Relaxed structures: Nb2C

The amount of B in Nb2C was varied, by putting it in place of one C atom (site 1 of 2) in cells of 72, 36 and 18 atoms. In each cell the atoms and the lattice relaxed.

Nb2C (P-31m), relaxed in LDA (Quantum ESPRESSO):
{"group": "P-31m", "cell": {"a": 5.358, "c": 4.899}, "sites": [["C", "1a", 0, 0, 0], ["C", "2d", "1/3", "2/3", 0.5], ["Nb", "6k", 0, 0.3367, 0.2499]]}

Nb2C (P-31m), relaxed in r2SCAN+rVV10 (VASP):
{"group": "P-31m", "cell": {"a": 5.452, "c": 4.957}, "sites": [["C", "1a", 0, 0, 0], ["C", "2d", "1/3", "2/3", 0.5], ["Nb", "6k", 0, 0.3381, 0.2482]]}

Nb2C (P-31m), relaxed in HISS (our DFT code):
{"group": "P-31m", "cell": {"a": 5.389, "c": 4.907}, "sites": [["C", "1a", 0, 0, 0], ["C", "2d", "1/3", "2/3", 0.5], ["Nb", "6k", 0, 0.339, 0.2483]]}

B substituting for C (site 1 of 2) in Nb2C (P-31m), 4.17% B, relaxed in r2SCAN (our DFT code):
{"group": "P-31m", "cell": {"a": 10.875, "c": 9.908}, "sites": [["B", "1a", 0, 0, 0], ["C", "1b", 0, 0, 0.5], ["C", "3f", 0, 0.5, 0], ["C", "3g", 0, 0.5, 0.5], ["C", "4h", "1/3", "2/3", 0.2501], ["C", "12l", 0.1665, 0.3339, 0.2508], ["Nb", "6k", 0, 0.169, 0.3758], ["Nb", "6k", 0, 0.1723, 0.8736], ["Nb", "6k", 0, 0.3317, 0.6244], ["Nb", "6k", 0, 0.3322, 0.1252], ["Nb", "12l", 0.169, 0.5002, 0.3755], ["Nb", "12l", 0.1692, 0.5003, 0.8756]]}

B substituting for C (site 1 of 2) in Nb2C (P-31m), 4.17% B, relaxed in PBEsol (our DFT code):
{"group": "P-31m", "cell": {"a": 10.785, "c": 9.858}, "sites": [["B", "1a", 0, 0, 0], ["C", "1b", 0, 0, 0.5], ["C", "3f", 0, 0.5, 0], ["C", "3g", 0, 0.5, 0.5], ["C", "4h", "1/3", "2/3", 0.2502], ["C", "12l", 0.1665, 0.334, 0.2508], ["Nb", "6k", 0, 0.1685, 0.3753], ["Nb", "6k", 0, 0.172, 0.8731], ["Nb", "6k", 0, 0.3321, 0.625], ["Nb", "6k", 0, 0.3322, 0.1255], ["Nb", "12l", 0.1685, 0.5002, 0.375], ["Nb", "12l", 0.1687, 0.5003, 0.875]]}

B substituting for C (site 1 of 2) in Nb2C (P-31m), 4.17% B, relaxed in HSE06 (our DFT code):
{"group": "P-31m", "cell": {"a": 10.814, "c": 9.852}, "sites": [["B", "1a", 0, 0, 0], ["C", "1b", 0, 0, 0.5], ["C", "3f", 0, 0.5, 0], ["C", "3g", 0, 0.5, 0.5], ["C", "4h", "1/3", "2/3", 0.2501], ["C", "12l", 0.1665, 0.334, 0.2509], ["Nb", "6k", 0, 0.1692, 0.3758], ["Nb", "6k", 0, 0.1726, 0.8734], ["Nb", "6k", 0, 0.3315, 0.6245], ["Nb", "6k", 0, 0.3321, 0.1253], ["Nb", "12l", 0.1692, 0.5002, 0.3755], ["Nb", "12l", 0.1695, 0.5002, 0.8756]]}

B substituting for C (site 1 of 2) in Nb2C (P-31m), 8.33% B, relaxed in r2SCAN (our DFT code):
{"group": "C2/m", "cell": {"a": 9.922, "b": 18.859, "c": 7.362, "beta": 132.35}, "sites": [["B", "2a", 0, 0, 0], ["C", "2b", 0, 0.5, 0], ["C", "4f", 0.25, 0.25, 0.5], ["C", "4h", 0, 0.0842, 0.5], ["C", "4h", 0, 0.4169, 0.5], ["C", "8j", 0.2499, 0.333, 0.0011], ["Nb", "4i", 0.0436, 0.5, 0.3361], ["Nb", "4i", 0.0447, 0, 0.3426], ["Nb", "8j", 0.0411, 0.1659, 0.3315], ["Nb", "8j", 0.0413, 0.334, 0.3313], ["Nb", "8j", 0.2056, 0.2501, 0.1622], ["Nb", "8j", 0.2085, 0.4154, 0.1687], ["Nb", "8j", 0.2123, 0.0862, 0.1721]]}

B substituting for C (site 1 of 2) in Nb2C (P-31m), 8.33% B, relaxed in PBEsol (our DFT code):
{"group": "C2/m", "cell": {"a": 9.871, "b": 18.705, "c": 7.313, "beta": 132.44}, "sites": [["B", "2a", 0, 0, 0], ["C", "2b", 0, 0.5, 0], ["C", "4f", 0.25, 0.25, 0.5], ["C", "4h", 0, 0.0832, 0.5], ["C", "4h", 0, 0.4158, 0.5], ["C", "8j", 0.2488, 0.333, 0.9991], ["Nb", "4i", 0.2019, 0.5, 0.6576], ["Nb", "4i", 0.2072, 0, 0.6647], ["Nb", "8j", 0.0404, 0.4156, 0.8316], ["Nb", "8j", 0.041, 0.0861, 0.8283], ["Nb", "8j", 0.0434, 0.25, 0.837], ["Nb", "8j", 0.2087, 0.3338, 0.6681], ["Nb", "8j", 0.2095, 0.1661, 0.6684]]}

B substituting for C (site 1 of 2) in Nb2C (P-31m), 8.33% B, relaxed in HSE06 (our DFT code):
{"group": "C2/m", "cell": {"a": 9.867, "b": 18.755, "c": 7.321, "beta": 132.34}, "sites": [["B", "2a", 0, 0, 0], ["C", "2b", 0, 0.5, 0], ["C", "4f", 0.25, 0.25, 0.5], ["C", "4h", 0, 0.0843, 0.5], ["C", "4h", 0, 0.4168, 0.5], ["C", "8j", 0.2498, 0.333, 0.001], ["Nb", "4i", 0.0439, 0.5, 0.3366], ["Nb", "4i", 0.0448, 0, 0.343], ["Nb", "8j", 0.041, 0.1658, 0.3312], ["Nb", "8j", 0.0413, 0.3341, 0.3311], ["Nb", "8j", 0.2053, 0.2501, 0.1616], ["Nb", "8j", 0.2086, 0.4152, 0.169], ["Nb", "8j", 0.2127, 0.0864, 0.1724]]}

B substituting for C (site 1 of 2) in Nb2C (P-31m), 8.33% B, relaxed in HISS (our DFT code):
{"group": "C2/m", "cell": {"a": 9.835, "b": 18.721, "c": 7.303, "beta": 132.3}, "sites": [["B", "2a", 0, 0, 0], ["C", "2b", 0, 0.5, 0], ["C", "4f", 0.25, 0.25, 0.5], ["C", "4h", 0, 0.0843, 0.5], ["C", "4h", 0, 0.4169, 0.5], ["C", "8j", 0.2499, 0.333, 0.0011], ["Nb", "4i", 0.0445, 0.5, 0.3371], ["Nb", "4i", 0.0454, 0, 0.3436], ["Nb", "8j", 0.0413, 0.1657, 0.3311], ["Nb", "8j", 0.0415, 0.3343, 0.3309], ["Nb", "8j", 0.2046, 0.2501, 0.1609], ["Nb", "8j", 0.2085, 0.415, 0.1693], ["Nb", "8j", 0.2126, 0.0865, 0.1728]]}

B substituting for C (site 1 of 2) in Nb2C (P-31m), 16.7% B, relaxed in r2SCAN (our DFT code):
{"group": "P-31m", "cell": {"a": 5.452, "c": 9.954}, "sites": [["B", "1a", 0, 0, 0], ["C", "1b", 0, 0, 0.5], ["C", "4h", "1/3", "2/3", 0.2525], ["Nb", "6k", 0, 0.3367, 0.624], ["Nb", "6k", 0, 0.3434, 0.1268]]}

B substituting for C (site 1 of 2) in Nb2C (P-31m), 16.7% B, relaxed in PBEsol (our DFT code):
{"group": "P-31m", "cell": {"a": 5.408, "c": 9.904}, "sites": [["B", "1a", 0, 0, 0], ["C", "1b", 0, 0, 0.5], ["C", "4h", "1/3", "2/3", 0.2527], ["Nb", "6k", 0, 0.3359, 0.6244], ["Nb", "6k", 0, 0.3432, 0.1272]]}

B substituting for C (site 1 of 2) in Nb2C (P-31m), 16.7% B, relaxed in LDA (Quantum ESPRESSO):
{"group": "P-31m", "cell": {"a": 5.381, "c": 9.843}, "sites": [["B", "1a", 0, 0, 0], ["C", "1b", 0, 0, 0.5], ["C", "4h", "1/3", "2/3", 0.2526], ["Nb", "6k", 0, 0.336, 0.6242], ["Nb", "6k", 0, 0.3432, 0.127]]}

B substituting for C (site 1 of 2) in Nb2C (P-31m), 16.7% B, relaxed in r2SCAN+rVV10 (VASP):
{"group": "P-31m", "cell": {"a": 5.471, "c": 9.97}, "sites": [["B", "1a", 0, 0, 0], ["C", "1b", 0, 0, 0.5], ["C", "4h", "1/3", "2/3", 0.2524], ["Nb", "6k", 0, 0.3371, 0.6236], ["Nb", "6k", 0, 0.3434, 0.1262]]}

B substituting for C (site 1 of 2) in Nb2C (P-31m), 16.7% B, relaxed in HSE06 (our DFT code):
{"group": "P-31m", "cell": {"a": 5.423, "c": 9.899}, "sites": [["B", "1a", 0, 0, 0], ["C", "1b", 0, 0, 0.5], ["C", "4h", "1/3", "2/3", 0.2526], ["Nb", "6k", 0, 0.3372, 0.6241], ["Nb", "6k", 0, 0.3442, 0.127]]}

B substituting for C (site 1 of 2) in Nb2C (P-31m), 16.7% B, relaxed in HISS (our DFT code):
{"group": "P-31m", "cell": {"a": 5.412, "c": 9.873}, "sites": [["B", "1a", 0, 0, 0], ["C", "1b", 0, 0, 0.5], ["C", "4h", "1/3", "2/3", 0.2525], ["Nb", "6k", 0, 0.3377, 0.6238], ["Nb", "6k", 0, 0.3444, 0.1268]]}
